Relaxed structures from a DFT study of the ligand transfer F* + TiCl4 → Cl* + TiFCl3, which hands Cl to a top Al atom (originally bonded to 5 F) on α-AlF3(01-12) at its fivefold site

They can include metastable forms and reference structures, such as a clean host or a free molecule. Learned potentials proposed many of the starting structures, and made any amorphous part.

A slab (Al48Cl4F144Ti), relaxed in r2SCAN+rVV10 with the first 56 atoms held:
197
Lattice="13.872 0 0 0.5614 13.8607 0 0 0 27.5" pbc="T T F"
F 6.68 0.451 6
F 13.616 0.451 6.001
F 3.353 3.916 6
F 10.285 3.914 6.001
F 6.958 7.379 6.001
F 13.898 7.383 6
F 3.633 10.847 6
F 10.57 10.849 6
F 1.965 0.369 7.363
F 8.901 0.369 7.363
F 3.991 1.794 7.396
F 10.927 1.794 7.397
F 5.574 3.834 7.363
F 12.509 3.834 7.362
F 0.663 5.26 7.395
F 7.6 5.259 7.396
F 2.246 7.3 7.363
F 9.181 7.299 7.362
F 4.272 8.725 7.396
F 11.207 8.725 7.395
F 5.854 10.765 7.363
F 12.791 10.765 7.363
F 0.944 12.19 7.396
F 7.88 12.19 7.396
Al 0.153 0.141 7.579
Al 7.089 0.141 7.579
Al 3.762 3.606 7.579
Al 10.697 3.606 7.58
Al 0.434 7.072 7.579
Al 7.37 7.071 7.579
Al 4.042 10.536 7.579
Al 10.978 10.537 7.579
Al 3.605 0.18 7.966
Al 10.541 0.18 7.967
Al 0.277 3.646 7.966
Al 7.214 3.645 7.967
Al 3.886 7.111 7.966
Al 10.822 7.111 7.965
Al 0.559 10.576 7.966
Al 7.494 10.576 7.966
F 6.93 1.913 8.076
F 13.866 1.913 8.076
F 2.002 3.298 8.083
F 8.938 3.297 8.086
F 3.603 5.378 8.076
F 10.539 5.378 8.075
F 5.611 6.763 8.085
F 12.546 6.763 8.082
F 7.211 8.843 8.075
F 14.147 8.843 8.077
F 2.283 10.227 8.084
F 9.219 10.228 8.083
F 3.883 12.308 8.076
F 10.819 12.308 8.077
F 5.891 13.693 8.084
F 12.827 13.693 8.084
F 4.15 3.334 9.417
F 7.746 6.807 9.42
F 4.419 10.27 9.424
F 11.356 10.273 9.419
F 1.095 13.722 9.416
F 8.028 13.738 9.425
F 11.062 3.356 9.453
F 0.797 6.817 9.455
F 3.292 0.605 9.615
F 10.228 0.602 9.616
F 6.919 4.07 9.62
F 13.825 4.085 9.6
F 3.572 7.533 9.615
F 10.517 7.531 9.612
F 7.175 11.004 9.613
F 14.118 10.984 9.62
F 0.677 2.004 10.837
F 2.139 4.057 10.846
F 5.457 0.601 10.88
F 12.395 0.594 10.874
F 7.609 2.02 10.888
F 9.077 4.072 10.94
F 4.287 5.478 10.878
F 11.211 5.477 10.925
F 5.732 7.531 10.867
F 12.682 7.528 10.921
F 0.943 8.936 10.938
F 7.877 8.954 10.878
F 2.407 10.988 10.878
F 9.338 11.004 10.869
F 4.552 12.412 10.884
F 11.494 12.415 10.876
Al 0.273 0.271 11.127
Al 7.212 0.281 11.142
Al 3.889 3.742 11.129
Al 7.482 7.212 11.135
Al 4.157 10.669 11.14
Al 11.091 10.679 11.133
Al 10.828 3.737 11.207
Al 0.556 7.195 11.21
Al 3.744 0.28 11.348
Al 0.423 3.733 11.299
Al 10.954 7.217 11.337
Al 7.628 10.681 11.348
Al 10.681 0.278 11.354
Al 7.359 3.75 11.361
Al 4.024 7.208 11.352
Al 0.692 10.669 11.357
F 3.495 2.045 11.613
F 10.43 2.029 11.624
F 5.601 3.419 11.611
F 12.562 3.392 11.604
F 7.093 5.514 11.615
F 14.048 5.477 11.628
F 2.285 6.864 11.616
F 9.195 6.897 11.598
F 3.775 8.971 11.617
F 10.695 8.986 11.592
F 5.875 10.356 11.613
F 12.806 10.36 11.616
F 7.377 12.444 11.615
F 14.32 12.438 11.609
F 2.551 13.819 11.611
F 9.487 13.812 11.616
F 6.902 0.748 12.878
F 13.841 0.748 12.865
F 3.569 4.207 12.869
F 7.152 7.684 12.865
F 3.852 11.137 12.879
F 10.773 11.155 12.865
F 0.862 3.402 13.003
F 10.593 4.128 12.966
F 11.331 6.984 13.037
F 0.307 7.59 12.973
F 4.132 0.01 13.07
F 11.075 0.006 13.076
F 7.733 3.481 13.08
F 4.413 6.933 13.075
F 1.089 10.42 13.071
F 8.012 10.409 13.071
F 9.304 7.645 14.341
F 2.118 0.642 14.417
F 9.058 0.65 14.43
F 4.283 2.145 14.41
F 5.738 4.116 14.407
F 12.729 4.127 14.396
F 0.953 5.541 14.386
F 7.888 5.634 14.423
F 4.544 9.074 14.421
F 11.492 9.105 14.383
F 6 11.036 14.435
F 12.937 11.071 14.4
F 1.236 12.535 14.397
F 8.156 12.549 14.402
Al 0.377 0.397 14.506
Al 7.315 0.427 14.527
F 11.241 2.128 14.452
Al 4.008 3.882 14.509
Al 7.577 7.366 14.51
F 2.411 7.554 14.457
Al 4.256 10.809 14.528
Al 11.197 10.834 14.509
Al 0.6 3.813 14.747
Al 10.968 3.874 14.706
Al 0.669 7.299 14.713
Al 11.053 7.368 14.83
Al 3.889 0.395 14.906
Al 10.825 0.406 14.922
Al 7.506 3.876 14.913
Al 4.16 7.326 14.921
Al 0.824 10.789 14.9
Al 7.771 10.804 14.912
F 10.708 5.6 15.004
F 12.822 6.968 15.036
F 5.684 0.089 15.097
F 12.636 0.084 15.109
F 0.253 2.064 15.102
F 7.169 2.069 15.135
F 2.365 3.53 15.073
F 9.273 3.54 15.098
F 3.852 5.511 15.143
F 5.959 7.016 15.088
F 0.475 9.021 15.093
F 7.441 9.006 15.141
F 2.63 10.483 15.103
F 9.572 10.493 15.088
F 4.128 12.46 15.129
F 11.063 12.468 15.13
F 0.364 4.182 16.447
F 10.762 7.772 16.424
F 3.589 0.825 16.485
F 10.528 0.775 16.518
F 7.188 4.296 16.492
F 3.925 7.735 16.517
F 0.54 11.227 16.481
F 7.504 11.241 16.494
Cl 11.519 3.814 17.121
Cl 0.921 6.864 17.118
Ti 13.279 5.205 17.859
Cl 11.993 6.592 18.889
Cl 0.358 4.188 19.493

A slab (Al48Cl4F144Ti), relaxed in r2SCAN+rVV10 with the first 56 atoms held:
197
Lattice="13.872 0 0 0.5614 13.8607 0 0 0 27.5" pbc="T T F"
F 6.68 0.451 6
F 13.616 0.451 6.001
F 3.353 3.916 6
F 10.285 3.914 6.001
F 6.958 7.379 6.001
F 13.898 7.383 6
F 3.633 10.847 6
F 10.57 10.849 6
F 1.965 0.369 7.363
F 8.901 0.369 7.363
F 3.991 1.794 7.396
F 10.927 1.794 7.397
F 5.574 3.834 7.363
F 12.509 3.834 7.362
F 0.663 5.26 7.395
F 7.6 5.259 7.396
F 2.246 7.3 7.363
F 9.181 7.299 7.362
F 4.272 8.725 7.396
F 11.207 8.725 7.395
F 5.854 10.765 7.363
F 12.791 10.765 7.363
F 0.944 12.19 7.396
F 7.88 12.19 7.396
Al 0.153 0.141 7.579
Al 7.089 0.141 7.579
Al 3.762 3.606 7.579
Al 10.697 3.606 7.58
Al 0.434 7.072 7.579
Al 7.37 7.071 7.579
Al 4.042 10.536 7.579
Al 10.978 10.537 7.579
Al 3.605 0.18 7.966
Al 10.541 0.18 7.967
Al 0.277 3.646 7.966
Al 7.214 3.645 7.967
Al 3.886 7.111 7.966
Al 10.822 7.111 7.965
Al 0.559 10.576 7.966
Al 7.494 10.576 7.966
F 6.93 1.913 8.076
F 13.866 1.913 8.076
F 2.002 3.298 8.083
F 8.938 3.297 8.086
F 3.603 5.378 8.076
F 10.539 5.378 8.075
F 5.611 6.763 8.085
F 12.546 6.763 8.082
F 7.211 8.843 8.075
F 14.147 8.843 8.077
F 2.283 10.227 8.084
F 9.219 10.228 8.083
F 3.883 12.308 8.076
F 10.819 12.308 8.077
F 5.891 13.693 8.084
F 12.827 13.693 8.084
F 4.138 3.341 9.42
F 0.81 6.806 9.424
F 7.748 6.809 9.419
F 4.419 10.273 9.425
F 11.359 10.256 9.415
F 1.104 13.73 9.417
F 11.061 3.353 9.456
F 8.015 13.751 9.453
F 3.311 0.604 9.62
F 10.215 0.621 9.6
F 6.909 4.066 9.613
F 13.836 4.068 9.615
F 3.567 7.539 9.613
F 10.51 7.518 9.619
F 7.18 10.996 9.616
F 14.118 11.001 9.615
F 12.402 0.593 10.844
F 11.501 12.4 10.835
F 5.469 0.607 10.939
F 0.679 2.013 10.877
F 7.603 2.012 10.926
F 2.124 4.066 10.867
F 9.073 4.062 10.922
F 4.269 5.488 10.879
F 11.206 5.471 10.938
F 5.73 7.539 10.87
F 12.67 7.523 10.877
F 0.944 8.948 10.885
F 7.885 8.949 10.877
F 2.41 10.996 10.881
F 9.348 10.989 10.873
F 4.562 12.414 10.889
Al 0.281 0.277 11.129
Al 3.874 3.746 11.135
Al 0.548 7.205 11.141
Al 7.483 7.214 11.134
Al 4.165 10.675 11.142
Al 11.097 10.666 11.126
Al 7.22 0.272 11.207
Al 10.82 3.731 11.211
Al 10.686 0.268 11.297
Al 7.346 3.752 11.339
Al 4.019 7.215 11.349
Al 0.697 10.676 11.349
Al 3.751 0.285 11.361
Al 0.416 3.743 11.352
Al 10.955 7.204 11.357
Al 7.633 10.674 11.354
F 3.485 2.048 11.615
F 10.44 2.012 11.628
F 5.587 3.431 11.598
F 12.549 3.399 11.616
F 7.087 5.521 11.593
F 14.038 5.507 11.617
F 2.266 6.891 11.613
F 9.197 6.895 11.616
F 3.768 8.978 11.615
F 10.711 8.974 11.608
F 5.878 10.346 11.616
F 12.814 10.354 11.611
F 7.383 12.424 11.623
F 14.32 12.442 11.613
F 2.554 13.815 11.61
F 9.515 13.788 11.603
F 13.833 0.744 12.867
F 3.545 4.215 12.865
F 7.164 7.689 12.867
F 14.113 7.674 12.878
F 3.855 11.139 12.88
F 10.793 11.144 12.863
F 6.983 0.663 12.966
F 7.723 3.521 13.039
F 10.572 4.127 12.974
F 11.689 13.795 12.999
F 4.127 0.015 13.079
F 0.805 3.469 13.074
F 4.404 6.945 13.071
F 11.351 6.955 13.071
F 1.084 10.408 13.072
F 8.026 10.401 13.076
F 5.696 4.177 14.347
F 2.131 0.654 14.399
F 9.122 0.662 14.393
F 11.218 2.077 14.382
F 4.281 2.166 14.428
F 0.935 5.611 14.417
F 7.88 5.64 14.389
F 2.39 7.574 14.427
F 9.326 7.606 14.402
F 4.544 9.082 14.415
F 11.498 9.07 14.394
F 6.009 11.042 14.435
F 12.942 11.039 14.415
F 1.237 12.543 14.409
F 8.194 12.524 14.448
Al 0.401 0.42 14.507
Al 3.969 3.897 14.51
F 12.676 4.09 14.459
Al 0.646 7.346 14.528
Al 7.586 7.369 14.512
Al 4.266 10.82 14.53
Al 11.202 10.793 14.504
Al 10.864 0.348 14.741
Al 7.36 0.408 14.706
Al 10.935 3.835 14.713
Al 7.446 3.901 14.834
Al 3.897 0.408 14.913
Al 0.553 3.864 14.921
Al 4.157 7.334 14.913
Al 11.086 7.325 14.9
Al 0.839 10.794 14.91
Al 7.778 10.803 14.922
F 7.101 2.133 15.005
F 9.215 3.503 15.036
F 5.665 0.075 15.101
F 12.63 0.067 15.068
F 0.246 2.048 15.145
F 2.351 3.55 15.087
F 3.831 5.537 15.136
F 10.74 5.556 15.095
F 5.96 7.03 15.091
F 12.893 7.019 15.103
F 0.519 8.998 15.132
F 7.454 9.004 15.132
F 2.634 10.487 15.103
F 9.589 10.479 15.107
F 4.121 12.463 15.133
F 11.077 12.461 15.098
F 10.634 0.715 16.44
F 7.159 4.301 16.43
F 3.571 0.82 16.492
F 0.322 4.28 16.516
F 3.875 7.751 16.498
F 10.804 7.768 16.48
F 0.531 11.232 16.486
F 7.491 11.182 16.517
Cl 7.919 0.348 17.12
Cl 11.19 3.395 17.117
Ti 9.686 1.728 17.862
Cl 8.406 3.108 18.91
Cl 10.657 0.69 19.47

A slab (Al48Cl4F144Ti), relaxed in r2SCAN+rVV10 with the first 56 atoms held:
197
Lattice="13.872 0 0 0.5614 13.8607 0 0 0 27.5" pbc="T T F"
F 6.68 0.451 6
F 13.616 0.451 6.001
F 3.353 3.916 6
F 10.285 3.914 6.001
F 6.958 7.379 6.001
F 13.898 7.383 6
F 3.633 10.847 6
F 10.57 10.849 6
F 1.965 0.369 7.363
F 8.901 0.369 7.363
F 3.991 1.794 7.396
F 10.927 1.794 7.397
F 5.574 3.834 7.363
F 12.509 3.834 7.362
F 0.663 5.26 7.395
F 7.6 5.259 7.396
F 2.246 7.3 7.363
F 9.181 7.299 7.362
F 4.272 8.725 7.396
F 11.207 8.725 7.395
F 5.854 10.765 7.363
F 12.791 10.765 7.363
F 0.944 12.19 7.396
F 7.88 12.19 7.396
Al 0.153 0.141 7.579
Al 7.089 0.141 7.579
Al 3.762 3.606 7.579
Al 10.697 3.606 7.58
Al 0.434 7.072 7.579
Al 7.37 7.071 7.579
Al 4.042 10.536 7.579
Al 10.978 10.537 7.579
Al 3.605 0.18 7.966
Al 10.541 0.18 7.967
Al 0.277 3.646 7.966
Al 7.214 3.645 7.967
Al 3.886 7.111 7.966
Al 10.822 7.111 7.965
Al 0.559 10.576 7.966
Al 7.494 10.576 7.966
F 6.93 1.913 8.076
F 13.866 1.913 8.076
F 2.002 3.298 8.083
F 8.938 3.297 8.086
F 3.603 5.378 8.076
F 10.539 5.378 8.075
F 5.611 6.763 8.085
F 12.546 6.763 8.082
F 7.211 8.843 8.075
F 14.147 8.843 8.077
F 2.283 10.227 8.084
F 9.219 10.228 8.083
F 3.883 12.308 8.076
F 10.819 12.308 8.077
F 5.891 13.693 8.084
F 12.827 13.693 8.084
F 4.122 3.34 9.418
F 11.053 3.346 9.446
F 0.814 6.801 9.418
F 4.419 10.271 9.424
F 11.358 10.268 9.418
F 1.096 13.736 9.425
F 8.028 13.731 9.422
F 7.729 6.82 9.454
F 3.295 0.606 9.616
F 10.234 0.6 9.618
F 6.927 4.083 9.608
F 13.868 4.065 9.62
F 3.585 7.539 9.615
F 10.503 7.53 9.609
F 7.18 10.985 9.619
F 14.116 11.001 9.615
F 5.461 0.6 10.887
F 12.402 0.594 10.882
F 0.702 2.01 10.895
F 7.614 2.009 10.869
F 2.141 4.077 10.931
F 4.274 5.481 10.88
F 11.219 5.469 10.888
F 5.739 7.534 10.932
F 12.674 7.526 10.855
F 0.944 8.945 10.879
F 7.878 8.938 10.937
F 2.406 10.996 10.876
F 9.342 10.99 10.87
F 4.558 12.413 10.877
F 11.495 12.405 10.878
F 9.072 4.05 10.994
Al 0.28 0.275 11.145
Al 7.215 0.272 11.139
Al 3.884 3.74 11.139
Al 0.547 7.203 11.133
Al 4.157 10.674 11.141
Al 11.093 10.666 11.134
Al 10.843 3.73 11.192
Al 7.49 7.198 11.208
Al 3.744 0.279 11.349
Al 7.337 3.736 11.326
Al 10.959 7.202 11.334
Al 10.688 0.271 11.355
Al 0.427 3.739 11.368
Al 4.019 7.214 11.351
Al 0.693 10.673 11.35
Al 7.629 10.672 11.357
F 5.588 3.387 11.54
F 3.484 2.041 11.619
F 10.438 2.024 11.633
F 12.569 3.376 11.587
F 7.084 5.486 11.62
F 14.031 5.504 11.617
F 2.263 6.883 11.596
F 9.217 6.862 11.609
F 3.762 8.98 11.614
F 10.707 8.969 11.598
F 12.812 10.349 11.61
F 5.871 10.359 11.618
F 7.381 12.44 11.611
F 14.32 12.436 11.619
F 2.556 13.805 11.616
F 9.492 13.808 11.612
F 6.917 0.742 12.884
F 13.845 0.74 12.885
F 3.695 4.2 12.906
F 10.684 4.159 12.932
F 14.115 7.663 12.869
F 3.843 11.148 12.877
F 10.781 11.13 12.868
F 11.377 6.961 13.038
F 7.231 7.588 12.965
F 7.517 3.421 13.066
F 0.802 3.482 13.099
F 4.373 6.942 13.065
F 1.084 10.395 13.07
F 8.024 10.425 13.071
F 11.645 13.845 13.072
F 4.698 13.857 13.067
F 2.129 0.638 14.43
F 9.069 0.636 14.411
F 4.312 2.14 14.36
F 7.83 5.529 14.415
F 2.383 7.596 14.401
F 9.34 7.591 14.385
F 4.537 9.088 14.423
F 11.495 9.074 14.398
F 12.94 11.031 14.408
F 5.997 11.063 14.412
F 1.235 12.534 14.406
F 8.18 12.53 14.418
Al 0.383 0.408 14.533
Al 7.332 0.394 14.527
F 11.29 2.094 14.455
F 12.7 4.13 14.538
F 0.972 5.606 14.454
Al 0.648 7.34 14.52
Al 4.258 10.823 14.526
Al 11.194 10.803 14.514
Al 3.994 3.865 14.575
Al 10.966 3.837 14.67
Al 7.612 7.301 14.698
F 9.256 3.409 14.753
Al 11.092 7.331 14.85
Al 3.899 0.4 14.896
Al 10.84 0.376 14.914
Al 7.536 3.795 14.85
F 5.741 4.068 14.86
Al 4.136 7.337 14.895
Al 0.829 10.789 14.907
Al 7.764 10.784 14.905
Al 0.579 3.857 14.958
F 10.678 5.563 15.011
F 5.899 6.99 15.046
F 5.698 0.075 15.084
F 12.639 0.053 15.12
F 2.378 3.501 15.106
F 3.802 5.527 15.106
F 12.891 6.988 15.06
F 0.506 8.986 15.131
F 7.406 9.021 15.089
F 2.63 10.492 15.102
F 9.571 10.466 15.098
F 11.067 12.441 15.121
F 4.129 12.47 15.146
F 0.254 2.05 15.154
F 7.193 2.031 15.199
F 10.507 0.731 16.506
F 3.648 0.875 16.471
F 3.845 7.721 16.488
F 10.881 7.699 16.464
F 0.535 11.215 16.487
F 7.478 11.212 16.489
F 7.796 4.168 16.551
F 0.386 4.263 16.56
Cl 10.798 3.697 17.14
Cl 8.006 6.965 17.084
Ti 9.079 5.058 17.914
Cl 10.371 6.237 19.182
Cl 7.966 4.031 19.451

A slab (Al48ClF143), relaxed in r2SCAN+rVV10 with the first 56 atoms held:
192
Lattice="13.872 0 0 0.5614 13.8607 0 0 0 27.5" pbc="T T F"
F 6.68 0.451 6
F 13.616 0.451 6.001
F 3.353 3.916 6
F 10.285 3.914 6.001
F 6.958 7.379 6.001
F 13.898 7.383 6
F 3.633 10.847 6
F 10.57 10.849 6
F 1.965 0.369 7.363
F 8.901 0.369 7.363
F 3.991 1.794 7.396
F 10.927 1.794 7.397
F 5.574 3.834 7.363
F 12.509 3.834 7.362
F 0.663 5.26 7.395
F 7.6 5.259 7.396
F 2.246 7.3 7.363
F 9.181 7.299 7.362
F 4.272 8.725 7.396
F 11.207 8.725 7.395
F 5.854 10.765 7.363
F 12.791 10.765 7.363
F 0.944 12.19 7.396
F 7.88 12.19 7.396
Al 0.153 0.141 7.579
Al 7.089 0.141 7.579
Al 3.762 3.606 7.579
Al 10.697 3.606 7.58
Al 0.434 7.072 7.579
Al 7.37 7.071 7.579
Al 4.042 10.536 7.579
Al 10.978 10.537 7.579
Al 3.605 0.18 7.966
Al 10.541 0.18 7.967
Al 0.277 3.646 7.966
Al 7.214 3.645 7.967
Al 3.886 7.111 7.966
Al 10.822 7.111 7.965
Al 0.559 10.576 7.966
Al 7.494 10.576 7.966
F 6.93 1.913 8.076
F 13.866 1.913 8.076
F 2.002 3.298 8.083
F 8.938 3.297 8.086
F 3.603 5.378 8.076
F 10.539 5.378 8.075
F 5.611 6.763 8.085
F 12.546 6.763 8.082
F 7.211 8.843 8.075
F 14.147 8.843 8.077
F 2.283 10.227 8.084
F 9.219 10.228 8.083
F 3.883 12.308 8.076
F 10.819 12.308 8.077
F 5.891 13.693 8.084
F 12.827 13.693 8.084
F 4.141 3.338 9.423
F 11.075 3.34 9.424
F 0.812 6.805 9.424
F 7.748 6.805 9.424
F 4.42 10.27 9.424
F 11.356 10.27 9.424
F 1.093 13.734 9.423
F 8.029 13.735 9.424
F 3.294 0.602 9.616
F 10.23 0.602 9.617
F 6.903 4.068 9.617
F 13.839 4.068 9.615
F 3.576 7.533 9.616
F 10.512 7.532 9.615
F 7.184 10.998 9.616
F 14.12 10.998 9.616
F 5.458 0.596 10.88
F 12.394 0.596 10.879
F 0.668 2.013 10.881
F 7.605 2.014 10.883
F 2.131 4.061 10.878
F 9.067 4.062 10.881
F 4.279 5.48 10.882
F 11.213 5.479 10.884
F 5.739 7.527 10.883
F 12.675 7.527 10.882
F 0.95 8.945 10.883
F 7.885 8.945 10.884
F 2.412 10.992 10.881
F 9.347 10.992 10.881
F 4.558 12.41 10.884
F 11.494 12.41 10.884
Al 0.274 0.275 11.14
Al 7.21 0.275 11.142
Al 3.883 3.741 11.14
Al 10.819 3.74 11.143
Al 0.555 7.205 11.142
Al 7.491 7.206 11.142
Al 4.163 10.67 11.142
Al 11.099 10.671 11.142
Al 3.745 0.278 11.352
Al 10.681 0.279 11.353
Al 0.418 3.742 11.351
Al 7.354 3.743 11.353
Al 4.026 7.208 11.354
Al 10.962 7.208 11.353
Al 0.699 10.673 11.353
Al 7.634 10.674 11.353
F 3.495 2.042 11.615
F 10.431 2.042 11.616
F 5.6 3.419 11.611
F 12.536 3.419 11.61
F 7.104 5.507 11.616
F 14.04 5.506 11.613
F 2.273 6.883 11.611
F 9.208 6.884 11.611
F 3.776 8.971 11.616
F 10.712 8.972 11.614
F 5.88 10.35 11.612
F 12.817 10.349 11.611
F 7.384 12.437 11.615
F 14.321 12.437 11.614
F 2.553 13.815 11.612
F 9.489 13.815 11.612
F 6.904 0.739 12.879
F 13.838 0.737 12.878
F 3.579 4.206 12.876
F 10.513 4.202 12.881
F 7.187 7.67 12.879
F 14.127 7.671 12.878
F 3.859 11.133 12.88
F 10.794 11.135 12.878
F 4.136 0.006 13.071
F 11.072 0.009 13.072
F 0.81 3.463 13.066
F 7.744 3.469 13.07
F 4.413 6.934 13.073
F 11.348 6.934 13.07
F 1.09 10.403 13.072
F 8.021 10.401 13.072
F 2.119 0.629 14.413
F 9.056 0.627 14.418
F 4.266 2.14 14.41
F 11.204 2.141 14.422
F 5.731 4.091 14.415
F 12.67 4.091 14.392
F 0.934 5.597 14.375
F 7.876 5.604 14.406
F 2.401 7.546 14.433
F 9.338 7.555 14.425
F 4.543 9.068 14.412
F 11.482 9.07 14.407
F 6.008 11.02 14.428
F 12.946 11.022 14.419
F 1.218 12.536 14.419
F 8.152 12.535 14.413
Al 0.377 0.411 14.527
Al 7.313 0.412 14.53
Al 3.989 3.877 14.525
Al 10.923 3.878 14.532
Al 0.659 7.338 14.53
Al 7.595 7.341 14.529
Al 4.265 10.806 14.531
Al 11.203 10.806 14.528
Al 3.883 0.394 14.913
Al 10.819 0.394 14.918
Al 0.554 3.866 14.915
Al 7.494 3.86 14.914
Al 4.168 7.322 14.92
Al 11.103 7.325 14.916
Al 0.836 10.787 14.918
Al 7.775 10.789 14.918
F 5.684 0.092 15.1
F 12.622 0.094 15.101
F 0.253 2.064 15.123
F 7.19 2.059 15.133
F 2.353 3.554 15.084
F 9.294 3.557 15.099
F 3.863 5.519 15.136
F 10.805 5.522 15.135
F 5.967 7.017 15.097
F 12.901 7.021 15.086
F 0.535 8.986 15.128
F 7.47 8.987 15.133
F 2.638 10.485 15.102
F 9.575 10.485 15.096
F 4.14 12.455 15.129
F 11.079 12.453 15.129
F 3.584 0.818 16.491
F 10.525 0.811 16.497
F 7.202 4.286 16.492
F 3.886 7.746 16.5
F 10.817 7.749 16.495
F 0.543 11.205 16.498
F 7.487 11.21 16.498
Cl 14.042 4.422 16.944
